Relaxed structures: In0.125Ga0.875Sb/Al0.25Ga0.75Sb on GaSb(001)

Each layer is strained to the substrate's lattice, and an alloy is one quasirandom cell.

A superlattice of the two layers (Al7Ga37In4Sb48), relaxed in r2SCAN:
96
Lattice="8.6394 0 0 0 8.6394 0 0 0 37.0572" pbc="T T T"
Ga 0.019 4.343 0.774
Ga 4.306 4.338 0.792
In 0.022 8.624 0.778
Ga 4.3 8.621 0.785
Sb 6.486 4.409 2.274
Sb 2.246 0.002 2.439
Sb 2.159 4.323 2.356
Sb 6.394 8.543 2.352
Ga 2.182 2.182 3.933
In 6.475 2.177 3.918
Ga 2.177 6.461 3.931
Ga 6.464 6.455 3.93
Sb 0.089 2.159 5.531
Sb 0.001 6.479 5.454
Sb 4.321 6.463 5.478
Sb 4.245 2.169 5.552
Ga 0.015 4.336 7.021
Ga 4.309 4.333 7.025
Ga 0.015 8.622 7.025
Ga 4.308 8.62 7.029
Sb 2.175 4.333 8.549
Sb 6.468 4.32 8.529
Sb 6.481 0 8.552
Sb 2.161 8.627 8.572
Ga 2.179 2.176 10.077
Ga 6.462 2.175 10.077
Ga 2.179 6.465 10.075
Ga 6.46 6.465 10.075
Sb 0.013 6.402 11.547
Sb 0.002 2.243 11.57
Sb 4.319 2.157 11.647
Sb 4.305 6.482 11.626
Ga 0.024 4.337 13.164
Ga 4.305 4.333 13.164
In 0.024 8.629 13.188
Ga 4.297 8.625 13.18
Sb 2.168 4.32 14.738
Sb 6.481 4.404 14.653
Sb 2.252 0.003 14.842
Sb 6.387 8.547 14.754
Ga 2.19 2.19 16.326
In 6.467 2.186 16.314
Ga 6.456 6.446 16.315
Ga 2.184 6.451 16.32
Sb 8.637 6.467 17.825
Sb 0.092 2.169 17.913
Sb 4.322 6.449 17.88
Sb 4.244 2.183 17.962
Ga 0.012 4.339 19.405
Al 0.015 8.617 19.401
Ga 4.309 8.618 19.411
Ga 4.308 4.336 19.461
Sb 6.492 4.32 20.947
Sb 6.475 8.638 20.935
Sb 2.146 4.342 20.969
Sb 2.165 8.615 20.957
Al 2.157 2.156 22.475
Ga 6.479 2.157 22.476
Al 2.158 6.482 22.519
Ga 6.48 6.481 22.475
Sb 4.327 2.161 24.014
Sb 8.63 2.157 24.016
Sb 4.34 6.478 24.025
Sb 8.618 6.483 24.027
Ga 4.329 0 25.546
Ga 8.628 0.001 25.546
Ga 4.329 4.32 25.546
Ga 8.628 4.32 25.545
Sb 6.481 0.003 27.08
Sb 2.16 4.328 27.063
Sb 6.477 4.318 27.081
Sb 2.156 8.633 27.061
Al 2.153 2.16 28.601
Ga 6.478 2.16 28.602
Ga 2.155 6.481 28.598
Ga 6.479 6.481 28.601
Sb 4.329 2.148 30.126
Sb 8.623 2.166 30.139
Sb 4.32 6.492 30.124
Sb 8.633 6.476 30.135
Ga 4.328 4.319 31.621
Ga 4.328 0.002 31.674
Al 8.626 0.003 31.681
Ga 8.628 4.32 31.669
Sb 2.184 4.309 33.15
Sb 2.168 0.014 33.2
Sb 6.465 0 33.238
Sb 6.451 4.322 33.185
Al 2.182 2.183 34.738
Ga 6.449 2.184 34.747
Al 2.181 6.46 34.688
Ga 6.448 6.458 34.745
Sb 8.631 2.252 36.232
Sb 0.013 6.394 36.192
Sb 4.321 2.165 36.33
Sb 4.296 6.474 36.29
